Relaxed point defects in La2SrAl2O7 (Cmcm)

Each is one defect in a periodic cell, named by the atoms that it adds and removes. Nearby atoms may have rearranged, and its site needn't be the most stable one. Unless it was free, the lattice is the bulk crystal's, which may come from another functional.

La in place of one O atom (Al16La17O55Sr8, charge +5), loosely relaxed in r2SCAN:
96
Lattice="0 0 10.6807 2.668 -10.0503 5.3404 10.6722 0 5.3404" pbc="T T T"
O 1.263 -3.096 2.694
O 2.743 -1.218 3.916
O 2.62 -5.016 4.018
Al 2.672 -3.107 4.005
La 5.35 -1.281 4.102
O 3.986 -6.946 5.289
O 1.308 -3.128 5.333
O 4.044 -3.122 5.271
O 6.652 -3.115 5.296
O 5.354 -5.05 6.521
O 5.313 -8.926 6.644
Al 5.313 -7.065 6.578
La 2.621 -5.015 6.604
La 8.093 -4.975 6.577
Al 5.346 -3.036 6.594
O 10.669 -1.046 6.641
La 2.639 -8.656 6.705
Al 10.587 -2.974 6.674
Sr 2.663 -1.437 6.693
Sr 8.018 -1.318 6.664
O 5.377 -1.088 6.653
O 6.685 -6.963 7.96
O 9.301 -7.002 8.015
O 3.994 -6.897 7.961
O 4.052 -3.166 7.982
O 6.665 -3.134 7.96
O 9.344 -3.033 8.041
O 1.364 -3.299 8.06
La 5.533 -5.066 8.738
La 5.368 -1.344 9.23
O 2.635 -8.976 9.312
Sr 5.335 -8.779 9.273
O 8.03 -5.018 9.264
Al 7.997 -3.096 9.346
O 2.598 -1.211 9.33
Sr 10.674 -8.712 9.365
Al 2.716 -6.932 9.389
Al 7.998 -6.937 9.36
La 10.566 -5.05 9.434
Al 2.714 -3.111 9.389
La 10.672 -1.391 9.38
O 7.843 -1.199 9.43
O 7.928 -8.908 9.493
O 3.031 -5.018 9.691
O 4.054 -7.166 10.744
O 9.289 -6.894 10.717
O 12.026 -6.928 10.712
O 6.546 -3.336 10.749
O 1.288 -3.18 10.7
O 9.33 -3.131 10.688
O 4.108 -2.902 10.719
O 6.545 -6.681 10.754
La 4.754 -5.033 11.435
La 2.562 -8.706 12.032
La 8.142 -8.699 12.037
Al 10.7 -6.942 12.044
O 10.642 -5.03 11.989
Al 10.694 -3.116 12.033
Sr 2.605 -1.322 12.014
Sr 8.097 -1.299 12.037
O 10.706 -1.108 12.046
O 5.534 -9.148 12.086
O 10.704 -8.863 12.068
Al 5.432 -7.454 12.086
La 8.163 -4.984 12.059
Al 5.431 -2.604 12.087
La 2.069 -4.986 12.217
O 5.424 -0.884 12.159
O 4.079 -6.752 13.208
O 4.1 -3.356 13.202
O 6.669 -6.847 13.287
O 6.639 -3.193 13.308
O 9.342 -6.903 13.356
O 12.067 -6.769 13.393
O 9.387 -3.121 13.378
O 7.992 -8.969 14.614
O 2.7 -8.927 14.571
Sr 5.339 -8.807 14.733
Sr 10.684 -8.714 14.702
Al 2.661 -6.938 14.689
Al 7.999 -6.944 14.663
O 8.027 -5.012 14.684
La 10.636 -5.05 14.67
Al 7.999 -3.057 14.673
La 10.718 -1.383 14.67
O 7.941 -1.144 14.653
La 5.372 -5.048 14.809
O 6.684 -6.954 15.99
O 9.307 -6.947 16.028
O 9.334 -3.092 16.012
O 12.017 -6.869 16.059
O 10.747 -8.906 17.341
La 7.997 -8.602 17.332
Al 10.604 -7.039 17.362
O 10.511 -5.034 17.409
O 11.982 -6.919 18.707

La in place of one O atom (Al16La17O55Sr8, charge -1), loosely relaxed in r2SCAN:
96
Lattice="0 0 10.6807 2.668 -10.0503 5.3404 10.6722 0 5.3404" pbc="T T T"
O 1.246 -3.193 2.716
La 5.312 -1.286 3.84
O 2.682 -5.019 4.008
Al 2.656 -3.122 4.038
O 2.542 -1.197 4.05
O 3.986 -6.911 5.348
O 3.989 -3.18 5.335
O 6.643 -3.194 5.284
O 1.299 -3.173 5.356
O 5.365 -1.076 6.503
La 7.986 -5.003 6.646
Al 5.332 -3.161 6.586
Sr 8.028 -1.347 6.58
O 5.169 -8.916 6.691
La 2.633 -8.636 6.686
Al 5.339 -6.994 6.675
O 5.338 -5.055 6.659
La 2.674 -4.99 6.693
Al 10.607 -3.208 6.675
Sr 2.675 -1.352 6.659
O 10.507 -1.061 6.674
O 6.692 -3.158 7.938
O 3.985 -6.897 8.009
O 6.673 -6.884 8.04
O 9.344 -3.255 8.022
O 1.327 -3.156 8.029
O 4.055 -3.114 8.01
O 9.367 -6.758 8.053
La 5.59 -1.248 8.927
O 8.138 -1.193 9.235
O 2.665 -8.998 9.345
Sr 5.368 -8.744 9.321
La 5.314 -5.038 9.307
Al 8.011 -3.123 9.347
O 2.546 -1.159 9.321
O 8.083 -8.857 9.439
Sr 10.701 -8.72 9.364
Al 2.691 -6.932 9.354
Al 7.996 -6.867 9.403
O 2.696 -4.996 9.363
O 7.907 -4.986 9.441
La 10.697 -5.049 9.373
Al 2.694 -3.043 9.375
La 10.611 -1.393 9.405
O 4.003 -6.965 10.676
O 6.694 -6.933 10.713
O 12.04 -6.913 10.703
O 9.345 -6.848 10.704
O 3.986 -3.155 10.745
O 9.339 -3.151 10.695
O 1.277 -3.121 10.696
O 6.577 -2.974 10.669
La 4.796 -0.875 11.509
O 5.366 -8.919 12.025
O 10.668 -8.881 12.005
La 2.69 -8.662 12.034
La 8.02 -8.63 11.956
Al 5.345 -7.005 12.017
Al 10.684 -6.944 12.029
O 5.313 -5.138 11.963
La 2.66 -4.995 12.011
O 10.696 -5.038 12.031
Al 5.367 -3.405 12.048
Al 10.678 -3.142 12.035
Sr 8.03 -1.281 12.022
O 10.675 -1.086 12.016
La 8.062 -5.039 12.059
Sr 2.174 -1.31 12.225
O 3.992 -6.946 13.346
O 6.687 -6.865 13.342
O 9.34 -6.883 13.333
O 6.68 -3.291 13.334
O 3.993 -3.137 13.337
O 12.034 -6.914 13.36
O 9.372 -3.17 13.371
O 8 -8.913 14.448
O 2.652 -8.984 14.692
Sr 5.378 -8.747 14.721
Sr 10.669 -8.729 14.715
Al 8.014 -6.965 14.679
Al 2.687 -6.926 14.691
La 5.349 -5.1 14.726
O 8.046 -5.055 14.73
La 10.688 -5.058 14.685
Al 7.999 -3.131 14.676
La 10.672 -1.394 14.67
O 8.039 -1.195 14.664
O 6.694 -6.949 16.035
O 9.389 -6.936 16.013
O 12.079 -6.902 16.031
O 9.335 -3.171 16.017
O 10.711 -5.052 17.297
O 10.846 -8.812 17.427
Al 10.761 -6.908 17.354
La 8.252 -8.507 17.565
O 12.054 -6.858 18.706

La in place of one O atom (Al16La17O55Sr8, charge +2, atomic moments summing to 0.6 μB), loosely relaxed in r2SCAN:
96
Lattice="0 0 10.6807 2.668 -10.0503 5.3404 10.6722 0 5.3404" pbc="T T T"
O 1.265 -3.224 2.764
O 2.679 -5.018 4.074
Al 2.664 -3.149 4.095
La 5.337 -1.396 4.053
O 2.647 -1.214 4.087
O 4.004 -6.938 5.306
O 6.645 -3.139 5.287
O 1.327 -3.152 5.396
O 4.034 -3.173 5.354
Al 5.354 -7.028 6.64
O 5.43 -5.112 6.582
Al 5.36 -3.215 6.616
Sr 8.068 -1.357 6.623
O 5.39 -1.102 6.623
O 5.103 -8.986 6.727
La 2.647 -8.677 6.716
La 2.669 -5.017 6.706
La 8.035 -5.021 6.654
Al 10.638 -3.175 6.684
Sr 2.68 -1.348 6.69
O 10.622 -1.112 6.734
O 6.732 -3.233 7.937
O 6.709 -6.952 8.023
O 3.992 -6.886 7.977
O 4.084 -3.171 8.03
O 9.365 -3.231 8.023
O 9.405 -6.84 8.083
O 1.334 -3.154 8.07
La 5.686 -1.527 9.066
O 2.658 -9.011 9.344
Sr 5.355 -8.753 9.346
La 5.364 -5.13 9.296
O 8.09 -1.223 9.3
O 2.532 -1.062 9.273
O 8.088 -8.95 9.432
Sr 10.748 -8.712 9.426
Al 2.698 -6.916 9.35
Al 8.022 -6.892 9.426
La 10.701 -5.06 9.397
O 8.008 -5.041 9.39
Al 8.083 -3.194 9.357
Al 2.701 -3.042 9.383
La 10.626 -1.409 9.402
O 2.767 -4.958 9.454
O 4.006 -6.965 10.638
O 6.668 -3.147 10.639
O 6.699 -6.91 10.698
O 9.334 -6.899 10.742
O 12.04 -6.923 10.727
O 9.379 -3.163 10.698
O 1.336 -3.1 10.721
O 4.058 -2.721 10.708
Al 5.327 -6.924 11.94
O 5.258 -5.015 11.882
O 5.321 -8.878 11.973
La 2.635 -8.678 11.982
La 8.02 -8.662 12.006
La 2.653 -5.028 12.025
La 8.031 -5.022 12.048
O 10.697 -5.042 12.041
Al 5.333 -3.2 11.973
Sr 8.039 -1.368 12.025
O 10.659 -1.091 12.036
O 10.694 -8.887 12.054
Al 10.678 -6.945 12.057
Al 10.693 -3.148 12.054
Sr 2.395 -1.517 12.353
O 6.642 -6.856 13.331
O 3.93 -6.834 13.265
O 6.633 -3.134 13.31
O 9.318 -6.884 13.372
O 12.045 -6.876 13.382
O 4.023 -3.16 13.367
O 9.352 -3.191 13.38
O 8.036 -9.016 14.437
Sr 5.069 -8.552 14.378
O 2.628 -8.965 14.646
Sr 10.677 -8.72 14.686
Al 7.993 -6.987 14.698
Al 2.641 -6.889 14.701
La 10.68 -5.056 14.689
La 5.322 -5.044 14.668
Al 7.997 -3.114 14.682
La 10.664 -1.392 14.677
O 8.01 -1.172 14.675
O 7.937 -5.069 14.768
O 6.715 -7.286 16.044
O 12.069 -6.914 16.032
O 9.354 -3.155 16.008
La 6.693 -10.045 16.104
O 9.354 -6.953 16.05
O 10.693 -5.042 17.293
O 10.78 -8.858 17.416
Al 10.761 -6.895 17.355
La 8.369 -8.56 17.69
O 12.041 -6.846 18.697

La in place of one O atom (Al16La17O55Sr8, charge +4, atomic moments summing to 0.8 μB), loosely relaxed in r2SCAN:
96
Lattice="0 0 10.6807 2.668 -10.0503 5.3404 10.6722 0 5.3404" pbc="T T T"
O 1.288 -3.141 2.663
O 2.729 -1.202 3.945
O 2.68 -5.018 3.984
Al 2.685 -3.112 3.975
La 5.331 -1.327 4.099
O 3.981 -6.926 5.344
O 1.319 -3.134 5.308
O 4.037 -3.147 5.327
O 6.642 -3.138 5.329
O 5.298 -8.917 6.668
La 2.654 -8.664 6.67
Al 5.319 -7.048 6.668
La 2.59 -5.015 6.667
O 5.339 -5.049 6.666
La 8.077 -4.968 6.667
Al 5.346 -3.05 6.667
Al 10.619 -3.047 6.667
Sr 2.662 -1.441 6.666
Sr 8.019 -1.341 6.665
O 5.363 -1.078 6.668
O 10.655 -1.067 6.665
O 3.983 -6.925 7.992
O 6.675 -6.931 7.994
O 9.304 -6.916 8.001
O 1.32 -3.135 8.027
O 4.038 -3.147 8.008
O 6.642 -3.139 8.005
O 9.341 -3.12 8.021
La 5.334 -5.059 8.998
La 5.329 -1.33 9.239
Sr 5.333 -8.778 9.277
Sr 10.668 -8.713 9.333
La 10.673 -5.05 9.338
O 7.984 -5.013 9.348
La 10.671 -1.39 9.344
O 2.682 -8.967 9.394
O 7.984 -8.943 9.428
Al 2.681 -6.929 9.357
Al 7.984 -6.915 9.364
O 2.68 -5.019 9.353
Al 2.685 -3.112 9.36
Al 7.98 -3.098 9.352
O 2.728 -1.203 9.388
O 7.945 -1.177 9.372
O 4.043 -6.888 10.739
O 6.623 -6.869 10.741
O 9.335 -6.886 10.689
O 12.039 -6.928 10.679
O 4.071 -3.19 10.731
O 6.591 -3.175 10.726
O 1.288 -3.141 10.671
O 9.37 -3.14 10.668
O 5.345 -9.167 12.01
O 10.653 -8.898 12.009
La 2.548 -8.706 12.012
La 8.126 -8.669 12.006
Al 5.332 -7.479 12.008
Al 10.718 -6.99 12.008
La 2.316 -4.99 12.01
La 5.336 -5.028 12.011
La 8.352 -4.982 12.008
O 10.722 -5.028 12.008
Al 10.714 -3.056 12.008
Al 5.328 -2.576 12.007
Sr 2.587 -1.322 12.007
Sr 8.061 -1.314 12.006
O 10.657 -1.085 12.005
O 5.33 -0.862 12.006
O 4.044 -6.887 13.278
O 6.626 -6.872 13.273
O 9.336 -6.887 13.327
O 12.039 -6.928 13.337
O 4.073 -3.189 13.287
O 6.592 -3.172 13.289
O 9.37 -3.14 13.347
O 2.681 -8.966 14.628
O 7.984 -8.943 14.592
O 7.945 -1.177 14.641
Sr 5.332 -8.778 14.741
Sr 10.668 -8.713 14.684
Al 2.68 -6.929 14.66
Al 7.985 -6.916 14.652
O 7.984 -5.012 14.667
La 10.67 -5.049 14.678
Al 7.981 -3.097 14.663
La 10.671 -1.389 14.667
La 5.333 -5.059 15.014
O 6.674 -6.931 16.02
O 9.304 -6.915 16.014
O 12.01 -6.894 16.027
O 9.341 -3.12 15.994
O 10.701 -8.887 17.348
La 8.005 -8.577 17.348
Al 10.634 -6.987 17.349
O 10.618 -5.029 17.348
O 12.01 -6.894 18.669

La in place of one Sr atom (Al16La17O56Sr7, charge +1), relaxed in r2SCAN:
96
Lattice="0 0 10.6807 2.668 -10.0503 5.3404 10.6722 0 5.3404" pbc="T T T"
O 1.314 -3.113 2.681
O 2.676 -5.011 3.999
Al 2.67 -3.104 3.994
La 5.358 -1.381 3.986
O 2.671 -1.15 4.067
O 3.983 -6.919 5.345
O 1.332 -3.113 5.345
O 4.007 -3.114 5.346
O 6.638 -3.121 5.326
O 5.334 -8.901 6.674
La 2.666 -8.669 6.669
Al 5.339 -6.961 6.672
La 2.67 -5.042 6.671
O 5.333 -5.039 6.671
La 8.009 -5.005 6.671
Al 5.342 -3.147 6.672
Al 10.672 -3.127 6.671
La 2.672 -1.357 6.669
Sr 8.003 -1.342 6.67
O 5.278 -1.054 6.673
O 10.664 -1.066 6.672
O 3.982 -6.918 7.998
O 6.691 -6.917 7.999
O 9.321 -6.905 7.998
O 1.331 -3.114 7.999
O 4.006 -3.113 7.997
O 6.639 -3.122 8.017
O 9.355 -3.141 8.014
O 2.663 -8.991 9.335
O 8.014 -8.983 9.335
Sr 5.337 -8.706 9.331
Sr 10.674 -8.708 9.343
Al 2.67 -6.93 9.343
Al 8.004 -6.928 9.342
La 5.343 -5.058 9.346
La 10.668 -5.062 9.337
O 2.675 -5.011 9.346
O 7.993 -5.012 9.348
Al 2.67 -3.103 9.349
Al 8.004 -3.099 9.342
La 10.648 -1.384 9.326
O 8.007 -1.158 9.339
O 2.669 -1.149 9.273
La 5.36 -1.38 9.36
O 3.986 -6.94 10.69
O 6.685 -6.936 10.691
O 9.319 -6.908 10.684
O 12.029 -6.919 10.687
O 1.315 -3.112 10.661
O 4.024 -3.113 10.663
O 6.652 -3.132 10.671
O 9.368 -3.126 10.668
O 5.335 -8.969 12.015
O 10.656 -8.896 12.013
La 2.643 -8.653 12.011
La 8.03 -8.651 12.011
Al 5.334 -6.958 12.012
Al 10.674 -6.956 12.012
La 2.666 -5.006 12.012
O 5.326 -5.038 12.011
La 8.002 -5.001 12.011
O 10.682 -5.039 12.012
Al 5.337 -3.125 12.011
Al 10.668 -3.149 12.012
Sr 2.67 -1.338 12.011
Sr 8.007 -1.339 12.009
O 5.344 -1.057 12.013
O 10.733 -1.058 12.012
O 3.986 -6.94 13.335
O 6.685 -6.934 13.333
O 9.318 -6.908 13.339
O 12.03 -6.918 13.338
O 4.024 -3.115 13.361
O 6.652 -3.133 13.352
O 9.367 -3.127 13.356
O 2.663 -8.992 14.689
O 8.014 -8.984 14.69
Sr 5.338 -8.705 14.697
Sr 10.674 -8.709 14.683
Al 2.67 -6.932 14.683
Al 8.004 -6.926 14.683
La 5.344 -5.058 14.679
La 10.666 -5.06 14.689
O 7.993 -5.012 14.677
Al 8.003 -3.099 14.681
La 10.647 -1.386 14.7
O 8.007 -1.158 14.678
O 6.692 -6.918 16.026
O 9.322 -6.906 16.026
O 12.03 -6.913 16.025
O 9.354 -3.14 16.01
O 10.681 -8.892 17.354
La 8.011 -8.658 17.352
Al 10.674 -6.953 17.353
O 10.69 -5.032 17.352
O 12.03 -6.913 18.68

Al in place of one O atom (Al17La16O55Sr8, charge +1, atomic moments summing to 0.9 μB), loosely relaxed in r2SCAN:
96
Lattice="0 0 10.6807 2.668 -10.0503 5.3404 10.6722 0 5.3404" pbc="T T T"
O 1.304 -3.159 2.665
O 2.814 -4.954 3.89
Al 2.673 -3.047 3.995
O 2.49 -1.163 4.048
La 5.427 -1.338 4.177
O 3.965 -6.886 5.336
O 1.328 -3.214 5.331
O 6.665 -3.2 5.344
O 4.038 -3.094 5.314
O 5.191 -8.841 6.676
La 2.614 -8.622 6.681
Al 5.284 -6.96 6.676
La 2.662 -4.977 6.676
O 5.289 -5.047 6.674
La 8.02 -5.001 6.674
Al 5.34 -3.176 6.675
Al 10.625 -3.178 6.676
Sr 2.653 -1.341 6.675
Sr 8.044 -1.345 6.673
O 5.386 -1.058 6.671
O 10.552 -1.043 6.674
O 9.336 -6.966 8.001
O 3.966 -6.883 8.016
O 6.677 -6.905 8.003
O 1.33 -3.217 8.021
O 6.667 -3.201 8.004
O 4.041 -3.094 8.045
O 9.356 -3.129 8.022
La 5.433 -1.335 9.155
O 2.612 -8.997 9.321
Sr 5.353 -8.756 9.322
Sr 10.676 -8.719 9.342
La 5.362 -5.118 9.294
La 10.675 -5.059 9.343
O 8.094 -5.049 9.303
Al 8.018 -3.152 9.344
O 2.487 -1.16 9.3
Al 2.689 -6.929 9.365
Al 8.025 -6.944 9.363
Al 2.672 -3.042 9.357
La 10.648 -1.392 9.379
O 7.93 -1.203 9.354
O 8.01 -8.93 9.451
O 2.822 -4.948 9.474
O 3.982 -7.051 10.685
O 9.345 -6.92 10.695
O 6.69 -6.846 10.694
O 12.045 -6.83 10.675
O 6.687 -3.33 10.679
O 1.306 -3.155 10.688
O 9.373 -3.128 10.669
O 4.14 -2.752 10.798
O 5.459 -8.923 12.018
O 10.748 -8.867 12.017
La 2.645 -8.682 12.022
La 7.99 -8.629 12.013
Al 5.319 -7.019 12.015
Al 10.687 -6.94 12.015
O 5.113 -5.147 12.009
La 8.115 -5.056 12.015
La 2.602 -5.034 12.02
O 10.634 -5.037 12.013
Al 5.476 -3.468 12.02
Al 10.689 -3.146 12.016
Sr 8.049 -1.368 12.015
Sr 2.217 -1.237 12.021
Al 4.782 -1.244 11.998
O 10.705 -1.099 12.013
O 4.137 -2.788 13.249
O 3.982 -7.045 13.346
O 9.345 -6.918 13.333
O 6.688 -6.841 13.335
O 12.045 -6.824 13.359
O 6.691 -3.332 13.353
O 9.374 -3.13 13.364
O 8.009 -8.926 14.576
La 10.648 -1.389 14.647
O 2.611 -8.995 14.719
Sr 5.35 -8.756 14.709
Sr 10.679 -8.719 14.689
Al 2.687 -6.93 14.669
Al 8.024 -6.943 14.665
La 5.357 -5.12 14.737
La 10.674 -5.058 14.688
O 8.096 -5.049 14.731
Al 8.018 -3.152 14.687
O 7.93 -1.203 14.675
O 9.335 -6.967 16.028
O 6.678 -6.907 16.028
O 12.038 -6.875 16.03
O 9.358 -3.127 16.01
O 10.778 -8.902 17.355
La 7.983 -8.541 17.356
Al 10.682 -6.973 17.356
O 10.621 -5.056 17.354
O 12.036 -6.874 18.683

Al in place of one O atom (Al17La16O55Sr8, charge +3), loosely relaxed in r2SCAN:
96
Lattice="0 0 10.6807 2.668 -10.0503 5.3404 10.6722 0 5.3404" pbc="T T T"
Sr 2.169 -0.889 1.947
O 1.171 -3.011 2.86
O 2.64 -5.001 3.904
Al 2.621 -3.113 4.026
La 5.317 -1.376 4.063
O 2.794 -1.162 4.172
O 4.121 -3.227 5.161
O 3.959 -6.865 5.345
O 1.381 -3.15 5.443
O 6.742 -3.126 5.366
La 2.585 -8.613 6.648
La 2.668 -5.059 6.599
O 5.403 -5.056 6.641
Al 5.362 -3.181 6.624
O 5.319 -1.109 6.616
O 10.548 -1.065 6.639
O 5.264 -8.789 6.686
Al 5.33 -6.939 6.686
La 8.025 -5.02 6.672
Al 10.707 -3.125 6.731
Sr 8.029 -1.355 6.651
Sr 2.672 -1.339 6.653
O 3.959 -3.213 7.886
O 6.712 -6.934 7.985
O 9.343 -6.865 7.994
O 3.988 -6.844 8.019
O 6.615 -3.16 8.04
O 9.297 -3.204 7.97
O 1.205 -3.045 8.128
Al 2.636 -3.221 9.143
La 5.499 -1.342 9.2
O 2.734 -9.02 9.292
O 8.031 -9.001 9.307
Sr 10.658 -8.723 9.322
Al 2.668 -6.948 9.334
Al 8.013 -6.937 9.327
La 5.356 -5.079 9.316
La 10.676 -5.072 9.327
O 2.566 -5.023 9.349
Al 8.003 -3.166 9.337
Sr 5.356 -8.635 9.43
O 7.957 -5.039 9.361
O 8.048 -1.194 9.35
La 10.513 -1.403 9.475
O 2.98 -1.301 9.571
O 9.389 -3.196 10.647
O 6.697 -6.963 10.692
O 3.98 -6.902 10.7
O 9.315 -6.906 10.688
O 12.019 -6.918 10.653
O 6.703 -3.124 10.718
O 1.751 -2.932 10.951
Al 3.567 -2.29 11.09
O 4.856 -1.066 11.703
O 5.291 -8.925 12.035
O 10.645 -8.896 12
La 2.7 -8.69 12.021
La 8.034 -8.668 12.003
Al 5.357 -6.996 12.04
Al 10.671 -6.965 12
La 2.659 -5.122 12.017
La 8.07 -5.068 11.994
O 10.717 -5.052 12.041
Al 5.491 -3.304 12.044
Al 10.665 -3.157 12.042
Sr 8.024 -1.354 12.037
O 10.615 -1.081 12.001
O 5.393 -5.085 12.062
O 3.809 -2.988 12.944
O 6.715 -6.981 13.332
O 12.039 -6.958 13.315
O 9.338 -6.9 13.339
O 9.291 -3.182 13.308
O 4.011 -6.947 13.36
O 6.56 -3.031 13.428
O 8.071 -8.974 14.643
O 2.703 -9.003 14.703
Sr 5.367 -8.765 14.727
Sr 10.678 -8.717 14.684
Al 2.675 -6.957 14.659
Al 8.012 -6.954 14.67
La 5.383 -5.154 14.726
La 10.625 -5.132 14.663
O 7.957 -5.023 14.657
Al 8.019 -3.121 14.682
La 10.585 -1.363 14.722
O 8.111 -1.18 14.693
O 9.535 -3.202 15.944
O 6.69 -6.961 16.006
O 12.025 -7.012 16.009
O 9.319 -6.875 16.027
O 10.546 -8.935 17.346
La 7.98 -8.658 17.317
Al 10.678 -6.997 17.346
O 10.827 -5.018 17.335
O 12.049 -7.002 18.651

Al in place of one O atom (Al17La16O55Sr8, charge +5), loosely relaxed in r2SCAN:
96
Lattice="0 0 10.6807 2.668 -10.0503 5.3404 10.6722 0 5.3404" pbc="T T T"
O 1.315 -3.126 2.668
O 2.698 -4.974 3.942
O 2.735 -1.226 3.944
Al 2.562 -3.09 4.05
La 5.365 -1.225 4.248
O 4.05 -3.149 5.18
O 3.96 -6.909 5.307
O 1.244 -3.133 5.319
O 6.659 -3.112 5.339
La 2.621 -8.681 6.632
Al 5.296 -7.009 6.578
O 5.345 -5.073 6.593
La 2.647 -5.037 6.559
La 8.036 -4.988 6.579
Al 5.33 -3.189 6.618
Sr 2.635 -1.358 6.621
O 5.244 -8.871 6.652
Al 10.666 -3.097 6.657
Sr 8.033 -1.313 6.662
O 10.641 -1.077 6.673
O 5.337 -1.05 6.652
O 6.687 -6.971 7.946
O 3.995 -3.161 7.924
O 9.289 -6.899 8.001
O 3.934 -6.849 7.991
O 1.34 -3.249 8.009
O 6.645 -3.169 8.005
O 9.379 -3.124 8.015
La 5.5 -5.253 8.998
La 5.377 -1.261 9.091
Al 8.047 -3.098 9.233
Al 2.597 -3.001 9.239
O 2.601 -9.036 9.267
Sr 5.348 -8.773 9.313
Al 2.671 -7.174 9.348
La 10.636 -1.4 9.332
O 8.029 -8.954 9.415
Sr 10.663 -8.704 9.356
Al 8.013 -6.991 9.355
La 10.57 -5.084 9.398
O 7.932 -4.979 9.394
O 7.897 -1.224 9.389
O 2.914 -1.244 9.482
O 3.408 -4.385 10.071
O 3.95 -7.066 10.64
O 6.682 -6.991 10.639
O 1.293 -3.109 10.631
O 9.32 -6.894 10.687
O 12.03 -6.875 10.689
O 9.212 -3.121 10.705
O 5.921 -3.042 10.715
Al 4.573 -4.041 11.255
O 5.329 -8.977 12.014
La 2.679 -8.702 12.047
La 8.006 -8.599 12.008
Al 5.302 -7.091 11.962
Al 10.682 -6.925 12.024
O 5.39 -5.276 12.03
La 7.99 -5.052 12.024
O 10.625 -5.023 11.979
Al 10.636 -3.145 12.026
Sr 2.527 -1.235 12.033
Sr 8.198 -1.197 12.037
O 10.701 -1.107 12.04
O 10.732 -8.84 12.059
La 2.307 -5.167 12.195
Al 5.643 -2.385 12.326
O 5.498 -0.727 12.299
O 4.056 -3.093 12.641
O 3.932 -6.999 13.324
O 6.69 -6.987 13.315
O 9.318 -6.881 13.33
O 12.069 -6.746 13.393
O 6.728 -3.06 13.408
O 9.372 -3.127 13.389
La 5.347 -5.132 14.641
O 2.642 -9.006 14.709
O 8.036 -8.958 14.654
Sr 5.334 -8.751 14.664
Sr 10.646 -8.711 14.676
Al 2.66 -6.993 14.686
Al 7.986 -6.953 14.654
La 10.573 -5.062 14.657
O 7.975 -5.015 14.66
Al 8.015 -3.073 14.716
La 10.584 -1.385 14.715
O 8.079 -1.133 14.736
O 6.653 -6.926 15.966
O 9.306 -6.893 16.006
O 12.035 -6.846 15.989
O 9.339 -3.159 16.033
O 10.72 -8.851 17.308
La 8 -8.554 17.319
Al 10.626 -6.991 17.342
O 10.629 -5.046 17.369
O 11.967 -6.951 18.715

Al in place of one O atom (Al17La16O55Sr8, charge -1), loosely relaxed in r2SCAN:
96
Lattice="0 0 10.6807 2.668 -10.0503 5.3404 10.6722 0 5.3404" pbc="T T T"
O 1.309 -3.123 2.655
O 2.797 -4.944 3.829
Al 2.682 -3.039 3.972
O 2.465 -1.17 4.106
La 5.439 -1.305 4.274
O 3.956 -6.82 5.315
O 1.326 -3.24 5.321
O 4.044 -3.131 5.301
O 6.68 -3.201 5.375
O 5.057 -8.817 6.615
La 2.641 -8.641 6.643
O 10.571 -1.061 6.644
Al 5.28 -6.952 6.665
O 5.323 -5.052 6.704
La 2.657 -4.995 6.673
La 8.012 -4.999 6.685
Al 5.337 -3.179 6.699
Al 10.641 -3.162 6.675
Sr 2.65 -1.343 6.678
Sr 8.025 -1.347 6.71
O 5.352 -1.055 6.739
O 6.685 -6.96 7.996
O 9.359 -6.964 8.014
O 3.966 -6.889 8.005
O 1.311 -3.151 8.005
O 6.649 -3.178 8.025
O 3.997 -3.14 7.982
O 9.356 -3.121 8.02
Sr 5.396 -8.788 9.281
Sr 10.659 -8.732 9.33
Al 2.672 -6.946 9.33
La 5.328 -5.102 9.314
La 10.672 -5.059 9.334
O 2.649 -5.029 9.302
O 8.074 -5.047 9.251
Al 2.661 -3.118 9.326
Al 8.004 -3.14 9.344
La 5.316 -1.391 9.305
O 2.574 -1.196 9.314
O 2.642 -8.994 9.351
Al 8.022 -6.939 9.378
La 10.671 -1.392 9.374
O 7.963 -1.203 9.374
O 8.035 -8.865 9.627
O 4.043 -3.243 10.623
O 3.985 -6.951 10.672
O 6.68 -6.793 10.705
O 9.349 -6.835 10.703
O 12.037 -6.836 10.653
O 6.687 -3.348 10.668
O 1.285 -3.179 10.657
O 9.375 -3.17 10.668
Sr 2.345 -1.274 11.949
O 5.412 -8.906 11.985
O 10.675 -8.883 11.977
La 2.664 -8.675 11.997
La 8.001 -8.643 12.039
Al 5.327 -6.991 12.017
Al 10.678 -6.949 12.008
La 2.645 -5.008 11.972
La 8.063 -5.025 12.025
Al 5.403 -3.353 11.973
Al 10.687 -3.152 12.013
Sr 8.05 -1.363 12.032
O 10.701 -1.092 11.986
O 5.189 -5.108 12.122
O 10.673 -5.04 12.067
Al 4.963 -0.986 12.297
O 4.112 -2.762 13.234
O 3.985 -7.047 13.335
O 6.693 -6.894 13.342
O 9.336 -6.919 13.336
O 12.024 -6.94 13.329
O 6.684 -3.286 13.362
O 9.374 -3.127 13.365
Al 2.688 -6.906 14.649
O 2.633 -9.01 14.716
O 8.029 -8.922 14.653
Sr 5.355 -8.754 14.718
Sr 10.671 -8.736 14.688
Al 8.021 -6.932 14.666
La 5.364 -5.076 14.698
La 10.679 -5.069 14.675
O 8.06 -5.043 14.696
Al 8.014 -3.142 14.689
La 10.646 -1.404 14.664
O 8.015 -1.205 14.738
O 6.667 -6.881 16.017
O 9.369 -6.893 16.006
O 12.046 -6.873 16.021
O 9.356 -3.175 16.019
O 10.811 -8.875 17.321
La 8.029 -8.523 17.309
Al 10.71 -6.957 17.356
O 10.654 -5.049 17.393
O 12.051 -6.896 18.676
